Relaxed surfaces of Cu21Rh6Mg14Ir (P1)

Miller indices refer to the conventional cell with roughly a = 8.6 Å, b = 8.6 Å, c = 8.6 Å, alpha = 97.4°, beta = 97.4°, gamma = 97.4°. A slab's termination, or an adsorbate's site, needn't be the most stable one. Unless it was free, the lattice is the bulk crystal's, which may come from another functional.

A (111) slab (42 Cu, 2 Ir, 28 Mg and 12 Rh atoms), relaxed in RPBE with the first 42 atoms held:
84
Lattice="13.1009 0 0 -6.5022 11.411 0 0 0 21.4654" pbc="T T F"
Cu 0.484 1.337 6.048
Cu 2.386 3.014 6.041
Cu 0.001 3.795 6.035
Cu -5.581 10.357 6.035
Cu 5.22 11.176 6.042
Cu 9.341 0.602 6.054
Cu 7.037 1.39 6.091
Cu 4.675 2.22 6.097
Cu 8.856 2.985 6.102
Cu -2.339 4.618 6.067
Cu 4.239 4.617 6.098
Cu 8.405 5.462 6.07
Cu 6.131 6.289 6.078
Cu 3.753 7.118 6.094
Cu 1.457 7.893 6.102
Cu 7.989 7.872 6.055
Cu -0.912 8.718 6.104
Cu -3.198 9.531 6.073
Cu 3.281 9.518 6.082
Cu -1.346 11.126 6.091
Ir -0.452 6.233 6.267
Mg 2.804 0.596 7.618
Mg 11.226 2.176 7.635
Mg 1.907 5.434 7.582
Mg -2.788 7.081 7.573
Mg 5.682 8.745 7.593
Mg 1.01 10.44 7.629
Mg 6.56 3.851 7.706
Rh 0.967 2.721 8.119
Rh -4.65 9.278 8.12
Rh 3.807 10.922 8.118
Rh 5.605 1.114 8.159
Rh 9.358 4.377 8.164
Rh 4.714 6.028 8.153
Cu 0.054 7.679 8.165
Mg -0.918 4.895 8.576
Mg 7.516 6.583 8.647
Mg 0.006 0.038 8.66
Mg 8.417 1.711 8.714
Mg 3.777 3.302 8.698
Mg 2.919 8.215 8.655
Mg -1.871 9.876 8.652
Cu 0.527 9.009 10.219
Cu 4.181 0.82 10.312
Cu 10.768 0.88 10.298
Cu 1.864 1.665 10.308
Cu -0.45 2.498 10.285
Cu 10.329 3.33 10.309
Cu 1.425 4.133 10.252
Cu 8.005 4.178 10.346
Cu 5.647 5 10.338
Cu -3.218 5.777 10.286
Cu 3.296 5.781 10.282
Cu 0.973 6.589 10.267
Cu -1.349 7.418 10.264
Cu 5.182 7.411 10.311
Cu -3.69 8.205 10.265
Cu 7.058 9.016 10.306
Cu 4.737 9.856 10.294
Cu -4.187 10.636 10.284
Cu 2.395 10.634 10.278
Cu 0.043 11.407 10.294
Ir 6.088 2.503 10.405
Mg 8.426 1.669 11.87
Mg 3.75 3.297 11.862
Mg -0.868 4.953 11.862
Mg 7.547 6.657 11.943
Mg 2.825 8.236 11.899
Mg -1.834 9.786 11.912
Mg -0.011 0.063 11.963
Rh 2.78 0.566 12.449
Rh 11.239 2.236 12.442
Cu 6.608 3.973 12.436
Rh 1.904 5.472 12.408
Rh -2.76 7.126 12.424
Rh 0.983 10.328 12.419
Rh 5.646 8.766 12.452
Mg 5.594 1.053 12.746
Mg 0.964 2.777 12.826
Mg 9.501 4.443 12.849
Mg 4.64 6.123 12.845
Mg 0.045 7.648 12.821
Mg -4.629 9.318 12.842
Mg 3.768 10.934 12.835

A (111) slab (42 Cu, 2 Ir, 28 Mg and 12 Rh atoms), relaxed in RPBE with the first 42 atoms held:
84
Lattice="13.1009 0 0 -6.5022 11.411 0 0 0 21.4654" pbc="T T F"
Mg 0.962 2.788 6.127
Mg 9.505 4.451 6.104
Mg 4.639 6.124 6.108
Mg 0.046 7.658 6.138
Mg -4.627 9.321 6.113
Mg 3.773 10.937 6.12
Mg 5.603 1.071 6.212
Rh 2.779 0.581 6.498
Rh 11.243 2.242 6.51
Cu 6.601 3.955 6.513
Rh -2.757 7.139 6.54
Rh 5.648 8.763 6.503
Rh 0.995 10.344 6.535
Rh 1.899 5.484 6.55
Mg -0.009 0.069 6.992
Mg 7.548 6.66 7.015
Mg -1.831 9.799 7.045
Mg 8.435 1.676 7.09
Mg 3.749 3.303 7.098
Mg -0.868 4.965 7.099
Mg 2.828 8.241 7.06
Cu 4.186 0.837 8.626
Cu 1.859 1.681 8.645
Ir 6.102 2.512 8.586
Cu 10.331 3.338 8.638
Cu 8.001 4.187 8.587
Cu 5.647 4.99 8.601
Cu 5.18 7.402 8.648
Cu 7.055 9.014 8.648
Cu 6.551 0.013 8.654
Cu 10.781 0.881 8.653
Cu -0.451 2.509 8.67
Cu 1.421 4.142 8.699
Cu -3.219 5.788 8.67
Cu 3.295 5.783 8.67
Cu 0.968 6.593 8.704
Cu -1.343 7.428 8.707
Cu -3.688 8.224 8.697
Cu 0.537 9.018 8.714
Cu 4.739 9.849 8.658
Cu 2.409 10.649 8.686
Cu -4.195 10.65 8.652
Mg 8.415 1.705 10.246
Mg 0.004 0.049 10.309
Mg 3.779 3.3 10.256
Mg -0.917 4.913 10.344
Mg 7.528 6.589 10.292
Mg 2.907 8.216 10.306
Mg -1.867 9.866 10.297
Cu 0.068 7.708 10.734
Rh 5.604 1.095 10.807
Rh 0.962 2.735 10.834
Rh 9.367 4.39 10.792
Rh 4.712 6.04 10.794
Rh -4.646 9.291 10.829
Rh 3.807 10.93 10.825
Mg 6.564 3.845 11.279
Mg 2.801 0.596 11.413
Mg 11.232 2.2 11.413
Mg 5.675 8.752 11.414
Mg 1.001 10.412 11.42
Mg 1.893 5.435 11.484
Mg -2.783 7.071 11.492
Ir -0.448 6.251 12.664
Cu 1.458 7.908 12.843
Cu -0.905 8.73 12.837
Cu 9.342 0.607 12.9
Cu 0.481 1.349 12.917
Cu 7.038 1.396 12.877
Cu 4.679 2.225 12.865
Cu 2.388 3.016 12.92
Cu 8.856 2.993 12.857
Cu 0.004 3.811 12.927
Cu -2.335 4.629 12.9
Cu 4.247 4.62 12.854
Cu 8.401 5.464 12.892
Cu 6.131 6.293 12.872
Cu 3.754 7.124 12.866
Cu 7.983 7.88 12.899
Cu -3.199 9.532 12.888
Cu 3.289 9.525 12.874
Cu -5.581 10.366 12.924
Cu -1.35 11.133 12.889
Cu 5.22 11.184 12.912

A (111) slab with C added as an adsorbate (1 C, 42 Cu, 2 Ir, 28 Mg and 12 Rh atoms), relaxed in RPBE with the first 42 atoms held:
85
Lattice="13.1009 0 0 -6.5022 11.411 0 0 0 21.4654" pbc="T T F"
Mg 0.962 2.788 6.127
Mg 9.505 4.451 6.104
Mg 4.639 6.124 6.108
Mg 0.046 7.658 6.138
Mg -4.627 9.321 6.113
Mg 3.773 10.937 6.12
Mg 5.603 1.071 6.212
Rh 2.779 0.581 6.498
Rh 11.243 2.242 6.51
Cu 6.601 3.955 6.513
Rh -2.757 7.139 6.54
Rh 5.648 8.763 6.503
Rh 0.995 10.344 6.535
Rh 1.899 5.484 6.55
Mg -0.009 0.069 6.992
Mg 7.548 6.66 7.015
Mg -1.831 9.799 7.045
Mg 8.435 1.676 7.09
Mg 3.749 3.303 7.098
Mg -0.868 4.965 7.099
Mg 2.828 8.241 7.06
Cu 4.186 0.837 8.626
Cu 1.859 1.681 8.645
Ir 6.102 2.512 8.586
Cu 10.331 3.338 8.638
Cu 8.001 4.187 8.587
Cu 5.647 4.99 8.601
Cu 5.18 7.402 8.648
Cu 7.055 9.014 8.648
Cu 6.551 0.013 8.654
Cu 10.781 0.881 8.653
Cu -0.451 2.509 8.67
Cu 1.421 4.142 8.699
Cu -3.219 5.788 8.67
Cu 3.295 5.783 8.67
Cu 0.968 6.593 8.704
Cu -1.343 7.428 8.707
Cu -3.688 8.224 8.697
Cu 0.537 9.018 8.714
Cu 4.739 9.849 8.658
Cu 2.409 10.649 8.686
Cu -4.195 10.65 8.652
Mg 8.416 1.702 10.234
Mg -0.003 0.043 10.298
Mg 3.77 3.301 10.25
Mg 7.525 6.59 10.284
Mg 2.904 8.202 10.305
Mg -1.872 9.858 10.297
Mg -0.926 4.89 10.38
Cu 0.072 7.735 10.716
Rh 5.595 1.095 10.803
Rh 0.937 2.74 10.833
Rh 9.388 4.391 10.792
Rh 4.712 6.032 10.79
Rh -4.648 9.288 10.825
Rh 3.807 10.93 10.819
Mg 6.555 3.841 11.247
Mg 2.802 0.581 11.385
Mg 11.229 2.179 11.414
Mg 5.672 8.743 11.402
Mg 1.005 10.419 11.394
Mg 1.899 5.413 11.502
Mg -2.809 7.058 11.499
Cu 8.807 2.955 12.808
Ir -0.439 6.314 12.78
Cu 1.473 7.947 12.802
Cu -0.902 8.786 12.777
Cu 9.356 0.592 12.907
Cu 0.507 1.294 12.882
Cu 7.035 1.342 12.873
Cu 4.724 2.241 12.87
Cu 2.429 2.961 12.872
Cu 4.239 4.622 12.851
Cu 8.336 5.433 12.856
Cu 6.099 6.299 12.883
Cu 3.751 7.127 12.86
Cu 7.966 7.859 12.887
Cu -3.213 9.517 12.894
Cu 3.313 9.528 12.872
Cu -5.582 10.326 12.929
Cu -1.399 11.158 12.895
Cu 5.227 11.164 12.909
Cu -2.453 4.54 13.034
Cu 0.061 3.686 13.069
C -0.888 5.058 13.988

A (111) slab with C added as an adsorbate (1 C, 42 Cu, 2 Ir, 28 Mg and 12 Rh atoms), relaxed in RPBE with the first 42 atoms held:
85
Lattice="13.1009 0 0 -6.5022 11.411 0 0 0 21.4654" pbc="T T F"
Mg 0.962 2.788 6.127
Mg 9.505 4.451 6.104
Mg 4.639 6.124 6.108
Mg 0.046 7.658 6.138
Mg -4.627 9.321 6.113
Mg 3.773 10.937 6.12
Mg 5.603 1.071 6.212
Rh 2.779 0.581 6.498
Rh 11.243 2.242 6.51
Cu 6.601 3.955 6.513
Rh -2.757 7.139 6.54
Rh 5.648 8.763 6.503
Rh 0.995 10.344 6.535
Rh 1.899 5.484 6.55
Mg -0.009 0.069 6.992
Mg 7.548 6.66 7.015
Mg -1.831 9.799 7.045
Mg 8.435 1.676 7.09
Mg 3.749 3.303 7.098
Mg -0.868 4.965 7.099
Mg 2.828 8.241 7.06
Cu 4.186 0.837 8.626
Cu 1.859 1.681 8.645
Ir 6.102 2.512 8.586
Cu 10.331 3.338 8.638
Cu 8.001 4.187 8.587
Cu 5.647 4.99 8.601
Cu 5.18 7.402 8.648
Cu 7.055 9.014 8.648
Cu 6.551 0.013 8.654
Cu 10.781 0.881 8.653
Cu -0.451 2.509 8.67
Cu 1.421 4.142 8.699
Cu -3.219 5.788 8.67
Cu 3.295 5.783 8.67
Cu 0.968 6.593 8.704
Cu -1.343 7.428 8.707
Cu -3.688 8.224 8.697
Cu 0.537 9.018 8.714
Cu 4.739 9.849 8.658
Cu 2.409 10.649 8.686
Cu -4.195 10.65 8.652
Mg 8.415 1.707 10.239
Mg 0.007 0.058 10.296
Mg 3.768 3.319 10.251
Mg -0.93 4.886 10.266
Mg 7.541 6.594 10.286
Mg 2.891 8.223 10.323
Mg -1.851 9.867 10.318
Rh 5.601 1.117 10.795
Rh 0.945 2.76 10.832
Rh 9.384 4.396 10.788
Rh 4.713 6.047 10.786
Cu 0.051 7.664 10.766
Rh -4.636 9.297 10.822
Rh 3.814 10.943 10.815
Mg 6.567 3.858 11.252
Mg 2.803 0.614 11.385
Mg 11.235 2.209 11.401
Mg 5.683 8.758 11.389
Mg 0.991 10.406 11.43
Mg 1.889 5.466 11.491
Mg -2.766 7.085 11.496
Cu 8.835 2.998 12.83
Cu 4.247 4.648 12.849
Ir -0.463 6.218 12.838
Cu 3.781 7.162 12.846
Cu 9.35 0.622 12.887
Cu 0.494 1.345 12.893
Cu 7.036 1.394 12.865
Cu 4.69 2.256 12.854
Cu 2.395 3.027 12.897
Cu -2.344 4.606 12.912
Cu 8.405 5.472 12.878
Cu 6.14 6.303 12.855
Cu 7.99 7.891 12.886
Cu -3.201 9.564 12.88
Cu 3.3 9.554 12.866
Cu -5.579 10.367 12.912
Cu -1.372 11.179 12.881
Cu 5.226 11.186 12.902
Cu 0.005 3.791 12.955
Cu -0.891 8.827 13.019
Cu 1.503 7.967 13.062
C -0.082 7.409 14.121

A (02-1) slab (42 Cu, 2 Ir, 28 Mg and 12 Rh atoms), relaxed in RPBE with the first 21 atoms held:
84
Lattice="8.7144 0 0 3.501 18.2661 0 0 0 22.5054" pbc="T T F"
Mg 3.301 9.077 10.744
Mg 7.579 11.536 10.727
Mg 3.084 14.193 10.68
Mg 7.298 16.816 10.728
Mg 8.052 1.125 10.77
Mg 3.566 3.771 10.752
Mg 7.734 6.354 10.775
Cu 1.986 6.374 11.238
Cu 5.968 14.193 11.249
Cu 2.287 1.125 11.258
Cu 6.48 3.727 11.265
Cu 6.237 8.923 11.267
Cu 10.51 11.586 11.294
Cu 10.246 16.712 11.256
Mg 8.878 14.082 11.739
Mg 5.227 1.018 11.789
Mg 9.416 3.695 11.757
Mg 4.897 6.317 11.773
Mg 9.162 8.968 11.795
Mg 4.727 11.538 11.794
Mg 4.444 16.799 11.765
Cu 9.337 3.755 7.203
Cu 4.811 6.367 7.189
Cu 8.941 14.186 7.197
Cu 4.464 16.759 7.17
Mg 7.591 6.252 7.836
Mg 3.05 14.302 7.825
Mg 7.291 16.819 7.849
Mg 7.991 1.205 7.901
Mg 3.459 3.839 7.874
Mg 3.255 9.155 7.89
Mg 7.701 11.515 7.905
Cu 7.644 8.936 9.138
Cu 11.614 16.893 9.131
Cu 3.65 1.209 9.16
Cu 5.719 2.488 9.205
Cu 7.809 3.804 9.162
Cu 1.182 5.156 9.203
Cu 3.304 6.485 9.154
Cu 9.809 7.686 9.243
Cu 5.457 7.751 9.151
Cu 3.233 11.625 9.178
Cu 5.308 12.924 9.168
Rh 9.696 12.937 9.232
Cu 7.409 14.227 9.164
Rh 5.147 15.558 9.239
Cu 9.503 15.567 9.189
Cu 5.038 18.179 9.163
Rh 1.384 2.538 9.261
Rh 5.539 5.131 9.26
Ir 9.798 10.212 9.29
Rh 5.444 10.358 9.278
Rh 9.359 18.184 9.293
Rh 7.393 2.314 13.239
Rh 2.911 4.936 13.205
Rh 6.786 12.756 13.22
Cu 3.06 2.365 13.339
Cu 9.363 6.233 13.337
Cu 2.758 7.57 13.302
Rh 7.129 7.562 13.268
Rh 2.605 10.204 13.322
Cu 6.981 10.189 13.325
Cu 4.526 14.093 13.326
Cu 6.675 15.377 13.346
Cu 11.083 15.367 13.303
Rh 6.673 18.005 13.273
Ir 11.064 17.977 13.272
Cu 0.946 1.111 13.38
Cu 5.137 3.631 13.399
Cu 7.233 4.94 13.37
Cu 4.866 8.879 13.36
Cu 9.038 11.516 13.369
Cu 11.133 12.858 13.353
Cu 8.887 16.594 13.408
Mg 5.391 0.854 14.638
Mg 0.764 3.689 14.586
Mg 4.981 6.297 14.649
Mg 4.719 11.466 14.636
Mg 4.498 16.917 14.641
Mg 9.236 8.839 14.67
Mg 8.734 14.009 14.663
Cu 7.859 6.35 15.329
Cu 3.343 8.906 15.331
Cu 7.29 16.715 15.339

A (02-1) slab with C added as an adsorbate (1 C, 42 Cu, 2 Ir, 28 Mg and 12 Rh atoms), relaxed in RPBE with the first 53 atoms held:
85
Lattice="8.7144 0 0 3.501 18.2661 0 0 0 22.5054" pbc="T T F"
Cu 4.811 6.367 5.939
Cu 8.941 14.186 5.947
Cu 4.464 16.759 5.92
Cu 9.337 3.755 5.953
Mg 3.459 3.839 6.624
Mg 7.591 6.252 6.586
Mg 3.255 9.155 6.64
Mg 3.05 14.302 6.575
Mg 7.291 16.819 6.599
Mg 7.991 1.205 6.651
Mg 7.701 11.515 6.655
Cu 3.65 1.209 7.91
Cu 7.809 3.804 7.912
Cu 3.304 6.485 7.904
Cu 5.457 7.751 7.901
Cu 7.644 8.936 7.888
Cu 3.233 11.625 7.928
Cu 5.308 12.924 7.918
Cu 7.409 14.227 7.914
Cu 9.503 15.567 7.939
Cu 11.614 16.893 7.881
Cu 5.038 18.179 7.913
Rh 1.384 2.538 8.011
Cu 5.719 2.488 7.955
Rh 5.539 5.131 8.01
Cu 1.182 5.156 7.953
Cu 9.809 7.686 7.993
Ir 9.798 10.212 8.04
Rh 5.444 10.358 8.028
Rh 9.696 12.937 7.982
Rh 5.147 15.558 7.989
Rh 9.359 18.184 8.043
Mg 3.084 14.193 9.43
Mg 8.052 1.125 9.52
Mg 3.566 3.771 9.502
Mg 7.734 6.354 9.525
Mg 3.301 9.077 9.494
Mg 7.579 11.536 9.477
Mg 7.298 16.816 9.478
Cu 2.287 1.125 10.008
Cu 6.48 3.727 10.015
Cu 1.986 6.374 9.988
Cu 6.237 8.923 10.017
Cu 10.51 11.586 10.044
Cu 5.968 14.193 9.999
Cu 10.246 16.712 10.006
Mg 5.227 1.018 10.539
Mg 9.416 3.695 10.507
Mg 4.897 6.317 10.523
Mg 9.162 8.968 10.545
Mg 4.727 11.538 10.544
Mg 8.878 14.082 10.489
Mg 4.444 16.799 10.515
Rh 2.9 4.952 11.951
Rh 7.117 7.59 12.024
Rh 6.796 12.755 11.973
Rh 6.684 17.996 12.022
Cu 3.07 2.372 12.083
Rh 7.401 2.457 12.118
Cu 5.114 3.686 12.117
Cu 7.211 5.012 12.12
Cu 9.355 6.287 12.077
Cu 2.762 7.57 12.056
Cu 4.86 8.894 12.108
Rh 2.599 10.193 12.07
Cu 6.973 10.203 12.066
Cu 9.039 11.506 12.118
Cu 11.157 12.798 12.121
Cu 4.535 14.051 12.079
Cu 11.061 15.244 12.059
Cu 6.682 15.362 12.094
Cu 8.887 16.534 12.127
Cu 0.987 1.103 12.233
Ir 11.121 17.774 12.178
C 7.897 1.034 13.207
Mg 5.337 0.846 13.395
Mg 0.844 3.845 13.368
Mg 4.958 6.321 13.403
Mg 9.227 8.867 13.424
Mg 4.72 11.454 13.392
Mg 8.756 13.99 13.419
Mg 4.608 16.719 13.407
Cu 7.876 6.393 14.089
Cu 3.341 8.907 14.085
Cu 7.356 16.708 14.08

A (02-1) slab with C added as an adsorbate (1 C, 42 Cu, 2 Ir, 28 Mg and 12 Rh atoms), relaxed in RPBE with the first 52 atoms held:
85
Lattice="8.7144 0 0 3.501 18.2661 0 0 0 22.5054" pbc="T T F"
Cu 7.859 6.35 5.926
Cu 3.343 8.906 5.925
Cu 7.29 16.715 5.917
Mg 5.391 0.854 6.617
Mg 4.981 6.297 6.607
Mg 9.236 8.839 6.585
Mg 4.719 11.466 6.619
Mg 8.734 14.009 6.593
Mg 4.498 16.917 6.614
Mg 0.764 3.689 6.67
Cu 8.887 16.594 7.847
Cu 0.946 1.111 7.876
Cu 3.06 2.365 7.916
Cu 5.137 3.631 7.856
Cu 7.233 4.94 7.885
Cu 9.363 6.233 7.919
Cu 4.866 8.879 7.895
Rh 2.605 10.204 7.934
Cu 6.981 10.189 7.93
Cu 9.038 11.516 7.886
Cu 11.133 12.858 7.902
Cu 4.526 14.093 7.93
Cu 6.675 15.377 7.909
Rh 7.393 2.314 8.016
Cu 2.758 7.57 7.953
Rh 7.129 7.562 7.987
Rh 6.786 12.756 8.036
Cu 11.083 15.367 7.953
Rh 6.673 18.005 7.982
Ir 11.064 17.977 7.983
Rh 2.911 4.936 8.051
Mg 5.227 1.018 9.467
Mg 9.416 3.695 9.498
Mg 4.897 6.317 9.482
Mg 9.162 8.968 9.46
Mg 4.727 11.538 9.461
Mg 8.878 14.082 9.517
Mg 4.444 16.799 9.49
Cu 2.287 1.125 9.998
Cu 6.48 3.727 9.99
Cu 1.986 6.374 10.017
Cu 6.237 8.923 9.988
Cu 10.51 11.586 9.961
Cu 5.968 14.193 10.006
Cu 10.246 16.712 9.999
Mg 8.052 1.125 10.485
Mg 3.566 3.771 10.503
Mg 7.734 6.354 10.48
Mg 3.301 9.077 10.512
Mg 7.579 11.536 10.528
Mg 7.298 16.816 10.527
Mg 3.084 14.193 10.576
Rh 1.387 2.536 11.994
Cu 1.187 5.139 12.041
Rh 5.547 5.129 12.002
Cu 9.809 7.636 12.035
Rh 5.454 10.363 11.959
Rh 5.137 15.583 12.011
Rh 9.358 18.214 11.954
Cu 3.65 1.229 12.098
Cu 5.718 2.505 12.054
Cu 7.815 3.798 12.088
Cu 3.312 6.457 12.091
Cu 5.451 7.743 12.083
Cu 7.625 8.896 12.124
Ir 9.787 10.149 12.081
Cu 5.322 12.936 12.078
Cu 7.396 14.274 12.086
Cu 9.498 15.629 12.072
Cu 11.614 16.933 12.123
Cu 5.048 18.191 12.09
Cu 3.279 11.648 12.214
Rh 9.707 13.023 12.194
C 10.244 11.53 13.256
Mg 7.991 1.216 13.36
Mg 3.461 3.842 13.388
Mg 7.594 6.226 13.431
Mg 3.364 9.095 13.391
Mg 7.576 11.535 13.353
Mg 7.298 16.865 13.427
Mg 3.078 14.407 13.454
Cu 9.34 3.758 14.051
Cu 4.803 6.394 14.063
Cu 8.82 14.471 14.104
Cu 4.462 16.803 14.083

A (2-10) slab (42 Cu, 2 Ir, 28 Mg and 12 Rh atoms), relaxed in RPBE with the first 21 atoms held:
84
Lattice="8.7929 0 0 3.3842 18.0861 0 0 0 22.5386" pbc="T T F"
Mg 2.975 14.015 10.695
Mg 8.087 1.128 10.762
Mg 3.532 3.689 10.767
Mg 7.714 6.329 10.755
Mg 3.289 8.906 10.799
Mg 7.517 11.406 10.766
Mg 7.27 16.591 10.794
Cu 1.952 6.286 11.242
Cu 2.232 1.06 11.297
Cu 6.487 3.667 11.28
Cu 6.182 8.792 11.334
Cu 10.461 11.428 11.288
Cu 5.891 14.003 11.26
Cu 10.242 16.532 11.276
Mg 5.243 0.978 11.833
Mg 9.443 3.641 11.762
Mg 4.88 6.184 11.824
Mg 9.114 8.825 11.8
Mg 4.626 11.387 11.804
Mg 8.814 13.968 11.785
Mg 4.397 16.561 11.762
Cu 5.159 1.07 7.236
Cu 4.803 6.27 7.2
Cu 8.875 13.884 7.182
Cu 4.287 16.593 7.202
Mg 2.927 14.102 7.833
Mg 8.043 1.159 7.887
Mg 3.509 3.73 7.887
Mg 7.602 6.491 7.9
Mg 3.421 8.991 7.897
Mg 7.602 11.331 7.917
Mg 7.191 16.671 7.886
Cu 3.646 1.208 9.219
Cu 5.793 2.473 9.197
Cu 7.906 3.809 9.189
Cu 1.204 5.086 9.158
Cu 3.324 6.386 9.178
Cu 9.925 7.628 9.231
Cu 5.469 7.652 9.174
Cu 9.877 10.136 9.161
Cu 3.139 11.491 9.214
Cu 5.217 12.774 9.17
Cu 7.339 14.062 9.167
Cu 9.463 15.361 9.157
Cu 11.595 16.675 9.208
Cu 4.897 18.018 9.163
Rh 1.348 2.527 9.319
Rh 5.589 5.063 9.269
Ir 7.722 8.88 9.32
Rh 5.385 10.23 9.338
Rh 9.635 12.777 9.271
Rh 5.066 15.396 9.26
Rh 9.313 17.963 9.283
Rh 2.822 4.819 13.212
Rh 7.357 2.232 13.285
Cu 9.329 6.12 13.313
Cu 2.671 7.427 13.347
Rh 7.058 7.429 13.342
Rh 2.476 10.04 13.305
Rh 6.707 12.589 13.265
Cu 4.42 13.921 13.348
Cu 11.041 15.163 13.318
Ir 8.736 16.383 13.286
Rh 6.521 17.736 13.275
Cu 0.851 0.969 13.383
Cu 2.985 2.246 13.418
Cu 5.06 3.533 13.36
Cu 7.191 4.828 13.373
Cu 4.783 8.742 13.406
Cu 6.918 10.046 13.419
Cu 8.988 11.376 13.373
Cu 11.118 12.67 13.377
Cu 6.53 15.174 13.419
Cu 10.937 17.68 13.441
Mg 4.604 11.303 14.65
Mg 8.731 13.977 14.615
Mg 5.329 0.77 14.674
Mg 0.678 3.586 14.654
Mg 4.926 6.156 14.687
Mg 9.188 8.694 14.683
Mg 4.465 16.592 14.661
Cu 8.157 1.075 15.363
Cu 7.857 6.19 15.35
Cu 3.227 8.808 15.354

A (2-10) slab with C added as an adsorbate (1 C, 42 Cu, 2 Ir, 28 Mg and 12 Rh atoms), relaxed in RPBE with the first 53 atoms held:
85
Lattice="8.7929 0 0 3.3842 18.0861 0 0 0 22.5386" pbc="T T F"
Cu 8.875 13.884 5.932
Cu 5.159 1.07 5.986
Cu 4.803 6.27 5.95
Cu 4.287 16.593 5.952
Mg 8.043 1.159 6.637
Mg 3.509 3.73 6.637
Mg 3.421 8.991 6.647
Mg 2.927 14.102 6.583
Mg 7.191 16.671 6.636
Mg 7.602 6.491 6.65
Mg 7.602 11.331 6.667
Cu 5.793 2.473 7.947
Cu 7.906 3.809 7.939
Cu 1.204 5.086 7.908
Cu 3.324 6.386 7.928
Cu 5.469 7.652 7.924
Cu 9.877 10.136 7.911
Cu 5.217 12.774 7.92
Cu 7.339 14.062 7.917
Cu 9.463 15.361 7.907
Cu 4.897 18.018 7.913
Cu 3.646 1.208 7.969
Rh 5.589 5.063 8.019
Cu 9.925 7.628 7.981
Cu 3.139 11.491 7.964
Rh 9.635 12.777 8.021
Rh 5.066 15.396 8.01
Cu 11.595 16.675 7.958
Rh 9.313 17.963 8.033
Rh 1.348 2.527 8.069
Ir 7.722 8.88 8.07
Rh 5.385 10.23 8.088
Mg 2.975 14.015 9.445
Mg 8.087 1.128 9.512
Mg 3.532 3.689 9.517
Mg 7.714 6.329 9.505
Mg 3.289 8.906 9.549
Mg 7.517 11.406 9.516
Mg 7.27 16.591 9.544
Cu 2.232 1.06 10.047
Cu 6.487 3.667 10.03
Cu 1.952 6.286 9.992
Cu 10.461 11.428 10.038
Cu 5.891 14.003 10.01
Cu 10.242 16.532 10.026
Cu 6.182 8.792 10.084
Mg 9.443 3.641 10.512
Mg 8.814 13.968 10.535
Mg 4.397 16.561 10.512
Mg 5.243 0.978 10.583
Mg 4.88 6.184 10.574
Mg 9.114 8.825 10.55
Mg 4.626 11.387 10.554
Rh 7.335 2.238 12.041
Rh 2.815 4.849 11.964
Rh 6.737 12.564 11.996
Cu 0.822 1.025 12.138
Cu 2.945 2.312 12.125
Cu 5.047 3.541 12.106
Cu 7.18 4.829 12.126
Cu 9.317 6.131 12.061
Cu 2.658 7.442 12.1
Rh 7.05 7.421 12.091
Rh 2.493 10.038 12.057
Cu 9.004 11.331 12.103
Cu 11.153 12.64 12.115
Cu 4.455 13.875 12.093
Cu 11.14 15.131 12.059
Cu 10.966 17.688 12.147
Rh 6.416 17.812 12.14
Cu 4.784 8.735 12.157
Cu 6.923 10.026 12.169
Cu 6.525 15.133 12.242
Ir 8.872 16.252 12.203
C 7.394 16.677 13.256
Mg 5.347 0.83 13.427
Mg 9.438 3.61 13.407
Mg 4.915 6.166 13.438
Mg 9.19 8.691 13.441
Mg 4.642 11.309 13.406
Mg 8.811 13.778 13.38
Mg 4.338 16.561 13.444
Cu 8.109 1.044 14.115
Cu 7.854 6.194 14.105
Cu 3.234 8.814 14.111

A (2-10) slab with C added as an adsorbate (1 C, 42 Cu, 2 Ir, 28 Mg and 12 Rh atoms), relaxed in RPBE with the first 52 atoms held:
85
Lattice="8.7929 0 0 3.3842 18.0861 0 0 0 22.5386" pbc="T T F"
Cu 8.157 1.075 5.926
Cu 7.857 6.19 5.939
Cu 3.227 8.808 5.935
Mg 5.329 0.77 6.614
Mg 0.678 3.586 6.634
Mg 4.926 6.156 6.602
Mg 9.188 8.694 6.605
Mg 4.604 11.303 6.639
Mg 4.465 16.592 6.627
Mg 8.731 13.977 6.674
Cu 10.937 17.68 7.848
Cu 0.851 0.969 7.905
Cu 2.985 2.246 7.87
Cu 5.06 3.533 7.929
Cu 7.191 4.828 7.916
Cu 2.671 7.427 7.941
Rh 7.058 7.429 7.947
Cu 4.783 8.742 7.883
Cu 6.918 10.046 7.869
Cu 8.988 11.376 7.916
Cu 11.118 12.67 7.912
Cu 4.42 13.921 7.941
Cu 6.53 15.174 7.869
Rh 7.357 2.232 8.003
Cu 9.329 6.12 7.976
Rh 2.476 10.04 7.984
Rh 6.707 12.589 8.023
Cu 11.041 15.163 7.971
Ir 8.736 16.383 8.003
Rh 6.521 17.736 8.014
Rh 2.822 4.819 8.076
Mg 5.243 0.978 9.456
Mg 9.443 3.641 9.526
Mg 4.88 6.184 9.464
Mg 9.114 8.825 9.488
Mg 4.626 11.387 9.485
Mg 8.814 13.968 9.504
Mg 4.397 16.561 9.526
Cu 2.232 1.06 9.992
Cu 6.487 3.667 10.009
Cu 1.952 6.286 10.047
Cu 6.182 8.792 9.955
Cu 10.461 11.428 10.001
Cu 5.891 14.003 10.028
Cu 10.242 16.532 10.013
Mg 8.087 1.128 10.526
Mg 3.532 3.689 10.521
Mg 7.714 6.329 10.534
Mg 3.289 8.906 10.49
Mg 7.517 11.406 10.523
Mg 7.27 16.591 10.494
Mg 2.975 14.015 10.593
Rh 1.359 2.52 11.972
Rh 5.598 5.047 12.014
Rh 9.603 12.771 12.016
Rh 5.06 15.412 12.026
Rh 9.309 17.949 12.01
Cu 3.651 1.189 12.065
Cu 5.798 2.455 12.084
Cu 7.915 3.779 12.081
Cu 1.219 5.063 12.121
Cu 3.343 6.358 12.105
Cu 9.974 7.597 12.078
Ir 7.777 8.811 12.108
Cu 9.892 10.129 12.108
Rh 5.281 10.279 12.059
Cu 3.088 11.546 12.118
Cu 5.17 12.825 12.106
Cu 7.317 14.064 12.127
Cu 9.454 15.352 12.122
Cu 11.59 16.676 12.081
Cu 4.892 18.023 12.131
Cu 5.447 7.629 12.213
C 6.355 9.281 13.239
Mg 8.042 1.148 13.406
Mg 3.521 3.675 13.406
Mg 7.638 6.316 13.39
Mg 3.313 8.923 13.406
Mg 7.623 11.395 13.404
Mg 7.184 16.67 13.407
Mg 2.906 14.121 13.462
Cu 5.16 1.067 14.055
Cu 4.781 6.129 14.125
Cu 8.862 13.889 14.106
Cu 4.28 16.601 14.089
